Relaxed structures from a DFT study of CH3 adsorbed on Ir(111) precovered with 5.8 CH3C per nm²

They can include metastable forms and reference structures, such as a clean host or a free molecule. Learned potentials proposed many of the starting structures, and made any amorphous part.

A slab (C13H21Ir96), relaxed in rev-vdW-DF2 with the first 64 atoms held:
130
Lattice="10.9144 0 0 -5.4572 9.4522 0 0 0 27.5" pbc="T T F"
Ir 1.364 0.788 6
Ir 4.093 0.788 6
Ir 6.822 0.788 6
Ir 9.55 0.788 6
Ir 0 3.151 6
Ir 2.729 3.151 6
Ir 5.457 3.151 6
Ir 8.186 3.151 6
Ir -1.364 5.514 6
Ir 1.364 5.514 6
Ir 4.093 5.514 6
Ir 6.822 5.514 6
Ir -2.729 7.877 6
Ir 0 7.877 6
Ir 2.729 7.877 6
Ir 5.457 7.877 6
Ir 0 0 8.228
Ir 2.729 0 8.228
Ir 5.457 0 8.228
Ir 8.186 0 8.228
Ir -1.364 2.363 8.228
Ir 1.364 2.363 8.228
Ir 4.093 2.363 8.228
Ir 6.822 2.363 8.228
Ir -2.729 4.726 8.228
Ir 0 4.726 8.228
Ir 2.729 4.726 8.228
Ir 5.457 4.726 8.228
Ir -4.093 7.089 8.228
Ir -1.364 7.089 8.228
Ir 1.364 7.089 8.228
Ir 4.093 7.089 8.228
Ir 0 1.575 10.456
Ir 2.729 1.575 10.456
Ir 5.457 1.575 10.456
Ir 8.186 1.575 10.456
Ir -1.364 3.938 10.456
Ir 1.364 3.938 10.456
Ir 4.093 3.938 10.456
Ir 6.822 3.938 10.456
Ir -2.729 6.301 10.456
Ir 0 6.301 10.456
Ir 2.729 6.301 10.456
Ir 5.457 6.301 10.456
Ir -4.093 8.665 10.456
Ir -1.364 8.665 10.456
Ir 1.364 8.665 10.456
Ir 4.093 8.665 10.456
Ir 1.364 0.788 12.684
Ir 4.093 0.788 12.684
Ir 6.822 0.788 12.684
Ir 9.55 0.788 12.684
Ir 0 3.151 12.684
Ir 2.729 3.151 12.684
Ir 5.457 3.151 12.684
Ir 8.186 3.151 12.684
Ir -1.364 5.514 12.684
Ir 1.364 5.514 12.684
Ir 4.093 5.514 12.684
Ir 6.822 5.514 12.684
Ir -2.729 7.877 12.684
Ir 0 7.877 12.684
Ir 2.729 7.877 12.684
Ir 5.457 7.877 12.684
Ir 2.738 0.005 14.898
Ir 8.187 0.008 14.889
Ir 1.378 2.349 14.898
Ir -1.352 2.363 14.873
Ir 4.086 2.36 14.904
Ir 6.82 2.367 14.92
Ir -2.724 4.721 14.871
Ir 0.005 4.716 14.926
Ir 2.733 4.728 14.899
Ir 5.462 4.716 14.874
Ir -4.081 7.089 14.924
Ir -1.37 7.093 14.874
Ir 1.361 7.078 14.887
Ir 4.106 7.083 14.889
Ir -5.454 9.449 14.901
Ir 0.007 9.448 14.905
Ir -1.401 3.9 17.139
Ir 6.831 3.987 17.136
Ir -2.666 6.269 17.141
Ir 5.47 1.526 17.171
Ir 0.031 1.591 17.151
Ir 2.74 1.568 17.189
Ir 4.115 3.906 17.15
Ir 1.416 3.951 17.174
Ir 2.667 6.327 17.155
Ir 4.115 8.579 17.16
Ir -4.12 8.678 17.167
Ir -1.385 8.665 17.153
Ir 1.441 8.705 17.155
Ir 8.191 1.561 17.254
Ir 0.022 6.294 17.259
Ir 5.464 6.302 17.259
C 6.786 0.756 18.503
C -1.286 2.38 18.459
C 5.462 4.648 18.46
C 1.419 5.479 18.504
C -1.406 7.126 18.461
C 5.472 7.919 18.504
C 2.751 1.564 19.33
H 2.136 0.731 19.699
H 3.78 1.445 19.696
H 2.34 2.513 19.7
C -1.192 2.448 19.945
C 5.481 4.529 19.946
C -1.512 7.171 19.947
C 6.721 0.679 19.989
C 1.519 5.46 19.99
C 5.443 8.017 19.99
H -0.224 2.879 20.248
H 5.369 3.475 20.247
H 5.771 0.222 20.311
H 2.392 4.867 20.31
H -2.37 7.792 20.251
H 5.526 9.069 20.31
H 7.552 0.07 20.385
H 9.642 1.443 20.392
H 6.787 1.684 20.44
H 8.913 3.074 20.358
H 6.431 4.914 20.355
H 0.618 5.011 20.441
H 4.654 5.103 20.397
H -1.649 6.155 20.358
H 1.63 6.484 20.387
H 6.28 7.456 20.439
H -0.602 7.604 20.394
H 4.5 7.605 20.389

A slab (C13H21Ir96), relaxed in rev-vdW-DF2 with the first 64 atoms held:
130
Lattice="10.9144 0 0 -5.4572 9.4522 0 0 0 27.5" pbc="T T F"
Ir 1.364 0.788 6
Ir 4.093 0.788 6
Ir 6.822 0.788 6
Ir 9.55 0.788 6
Ir 0 3.151 6
Ir 2.729 3.151 6
Ir 5.457 3.151 6
Ir 8.186 3.151 6
Ir -1.364 5.514 6
Ir 1.364 5.514 6
Ir 4.093 5.514 6
Ir 6.822 5.514 6
Ir -2.729 7.877 6
Ir 0 7.877 6
Ir 2.729 7.877 6
Ir 5.457 7.877 6
Ir 0 0 8.228
Ir 2.729 0 8.228
Ir 5.457 0 8.228
Ir 8.186 0 8.228
Ir -1.364 2.363 8.228
Ir 1.364 2.363 8.228
Ir 4.093 2.363 8.228
Ir 6.822 2.363 8.228
Ir -2.729 4.726 8.228
Ir 0 4.726 8.228
Ir 2.729 4.726 8.228
Ir 5.457 4.726 8.228
Ir -4.093 7.089 8.228
Ir -1.364 7.089 8.228
Ir 1.364 7.089 8.228
Ir 4.093 7.089 8.228
Ir 0 1.575 10.456
Ir 2.729 1.575 10.456
Ir 5.457 1.575 10.456
Ir 8.186 1.575 10.456
Ir -1.364 3.938 10.456
Ir 1.364 3.938 10.456
Ir 4.093 3.938 10.456
Ir 6.822 3.938 10.456
Ir -2.729 6.301 10.456
Ir 0 6.301 10.456
Ir 2.729 6.301 10.456
Ir 5.457 6.301 10.456
Ir -4.093 8.665 10.456
Ir -1.364 8.665 10.456
Ir 1.364 8.665 10.456
Ir 4.093 8.665 10.456
Ir 1.364 0.788 12.684
Ir 4.093 0.788 12.684
Ir 6.822 0.788 12.684
Ir 9.55 0.788 12.684
Ir 0 3.151 12.684
Ir 2.729 3.151 12.684
Ir 5.457 3.151 12.684
Ir 8.186 3.151 12.684
Ir -1.364 5.514 12.684
Ir 1.364 5.514 12.684
Ir 4.093 5.514 12.684
Ir 6.822 5.514 12.684
Ir -2.729 7.877 12.684
Ir 0 7.877 12.684
Ir 2.729 7.877 12.684
Ir 5.457 7.877 12.684
Ir 1.37 2.358 14.895
Ir 4.1 2.363 14.869
Ir 6.821 2.363 14.91
Ir 9.541 2.362 14.882
Ir -2.72 4.724 14.903
Ir 0.017 4.736 14.878
Ir 2.733 4.723 14.911
Ir 5.448 4.723 14.879
Ir -1.369 7.09 14.879
Ir 4.099 7.088 14.884
Ir 6.819 7.09 14.884
Ir -5.453 9.444 14.912
Ir -2.72 9.448 14.92
Ir 0.012 9.434 14.897
Ir 2.72 9.424 14.888
Ir 1.368 7.1 14.953
Ir 5.439 1.547 17.144
Ir 4.14 3.911 17.133
Ir 1.328 3.99 17.131
Ir 5.508 6.265 17.137
Ir -1.322 8.622 17.138
Ir 0.046 1.58 17.166
Ir 8.224 1.571 17.157
Ir -1.353 3.88 17.16
Ir 6.866 3.96 17.183
Ir -2.749 6.318 17.156
Ir -4.076 8.696 17.177
Ir 4.09 8.663 17.15
Ir 1.382 8.776 17.18
Ir 2.726 1.579 17.255
Ir 0.009 6.276 17.265
Ir 2.734 6.272 17.253
C 4.18 7.097 18.435
C 1.324 0.772 18.504
C 4.164 2.388 18.459
C 8.21 3.129 18.461
C 1.369 5.438 18.538
C -1.425 7.107 18.467
C 1.407 8.94 19.306
H 7.748 0.044 19.646
H 5.962 0.004 19.66
H 1.435 7.926 19.717
C 4.276 2.435 19.944
C 4.349 7.08 19.918
C 1.204 0.789 19.989
C 8.236 3.1 19.952
C 1.352 5.231 20.012
C -1.572 7.132 19.951
H 5.161 3.021 20.242
H 5.325 7.511 20.193
H -2.532 7.598 20.226
H 0.265 0.306 20.304
H 7.416 2.476 20.345
H 9.19 2.678 20.314
H 0.483 4.614 20.297
H 2.268 4.71 20.335
H 4.32 6.043 20.294
H 4.369 1.419 20.365
H 1.194 1.828 20.363
H 3.384 2.904 20.391
H 8.121 4.116 20.364
H -1.561 6.107 20.358
H -0.755 7.7 20.426
H 3.557 7.66 20.421
H 2.048 0.261 20.465
H 1.294 6.181 20.569

A slab (C13H21Ir96), relaxed in rev-vdW-DF2 with the first 64 atoms held:
130
Lattice="10.9144 0 0 -5.4572 9.4522 0 0 0 27.5" pbc="T T F"
Ir 1.364 0.788 6
Ir 4.093 0.788 6
Ir 6.822 0.788 6
Ir 9.55 0.788 6
Ir 0 3.151 6
Ir 2.729 3.151 6
Ir 5.457 3.151 6
Ir 8.186 3.151 6
Ir -1.364 5.514 6
Ir 1.364 5.514 6
Ir 4.093 5.514 6
Ir 6.822 5.514 6
Ir -2.729 7.877 6
Ir 0 7.877 6
Ir 2.729 7.877 6
Ir 5.457 7.877 6
Ir 0 0 8.228
Ir 2.729 0 8.228
Ir 5.457 0 8.228
Ir 8.186 0 8.228
Ir -1.364 2.363 8.228
Ir 1.364 2.363 8.228
Ir 4.093 2.363 8.228
Ir 6.822 2.363 8.228
Ir -2.729 4.726 8.228
Ir 0 4.726 8.228
Ir 2.729 4.726 8.228
Ir 5.457 4.726 8.228
Ir -4.093 7.089 8.228
Ir -1.364 7.089 8.228
Ir 1.364 7.089 8.228
Ir 4.093 7.089 8.228
Ir 0 1.575 10.456
Ir 2.729 1.575 10.456
Ir 5.457 1.575 10.456
Ir 8.186 1.575 10.456
Ir -1.364 3.938 10.456
Ir 1.364 3.938 10.456
Ir 4.093 3.938 10.456
Ir 6.822 3.938 10.456
Ir -2.729 6.301 10.456
Ir 0 6.301 10.456
Ir 2.729 6.301 10.456
Ir 5.457 6.301 10.456
Ir -4.093 8.665 10.456
Ir -1.364 8.665 10.456
Ir 1.364 8.665 10.456
Ir 4.093 8.665 10.456
Ir 1.364 0.788 12.684
Ir 4.093 0.788 12.684
Ir 6.822 0.788 12.684
Ir 9.55 0.788 12.684
Ir 0 3.151 12.684
Ir 2.729 3.151 12.684
Ir 5.457 3.151 12.684
Ir 8.186 3.151 12.684
Ir -1.364 5.514 12.684
Ir 1.364 5.514 12.684
Ir 4.093 5.514 12.684
Ir 6.822 5.514 12.684
Ir -2.729 7.877 12.684
Ir 0 7.877 12.684
Ir 2.729 7.877 12.684
Ir 5.457 7.877 12.684
Ir 5.466 0.002 14.855
Ir 10.906 0.006 14.923
Ir -1.361 2.368 14.885
Ir 1.371 2.358 14.915
Ir 4.103 2.37 14.895
Ir 6.843 2.353 14.924
Ir 0.009 4.734 14.917
Ir 2.72 4.728 14.872
Ir 5.466 4.723 14.92
Ir 8.185 4.719 14.878
Ir -1.36 7.085 14.9
Ir 1.362 7.075 14.934
Ir 4.095 7.084 14.878
Ir 6.821 7.083 14.874
Ir -2.731 9.445 14.898
Ir 2.741 9.449 14.876
Ir -1.361 3.953 17.128
Ir 1.389 3.964 17.145
Ir -2.716 6.27 17.142
Ir 2.767 6.276 17.145
Ir 5.473 6.349 17.141
Ir 4.056 8.606 17.13
Ir -1.281 8.692 17.057
Ir 1.338 8.66 17.135
Ir 2.713 1.5 17.16
Ir 5.418 1.576 17.165
Ir 4.118 3.917 17.246
Ir 6.806 3.909 17.173
Ir -0.062 6.327 17.198
Ir 0.047 1.594 17.28
Ir 8.215 1.565 17.291
Ir -4.08 8.669 17.265
C -1.323 2.488 18.509
C 5.505 3.095 18.497
C 2.704 4.742 18.465
C 6.85 7.007 18.458
C 2.711 9.317 18.451
C 1.433 0.801 18.553
C -0.211 6.515 19.315
H -0.982 7.248 19.59
H 0.752 6.867 19.706
H -0.473 5.542 19.752
C 6.852 6.865 19.942
C 2.705 9.095 19.927
C 1.558 0.846 20.034
C -1.304 2.738 19.978
C 5.583 2.987 19.981
C 2.688 4.76 19.955
H 2.508 8.031 20.139
H -0.425 3.35 20.241
H 6.886 5.798 20.218
H 6.515 2.476 20.273
H 8.707 3.294 20.281
H 1.747 5.178 20.341
H 3.524 5.369 20.341
H 7.38 0.244 20.42
H 2.504 0.378 20.354
H 1.549 1.888 20.393
H 4.736 2.4 20.376
H 2.8 3.738 20.352
H 5.943 7.312 20.378
H -3.181 7.358 20.387
H 3.681 9.344 20.375
H 0.727 0.31 20.523
H 5.569 3.981 20.458
H 9.659 1.809 20.566
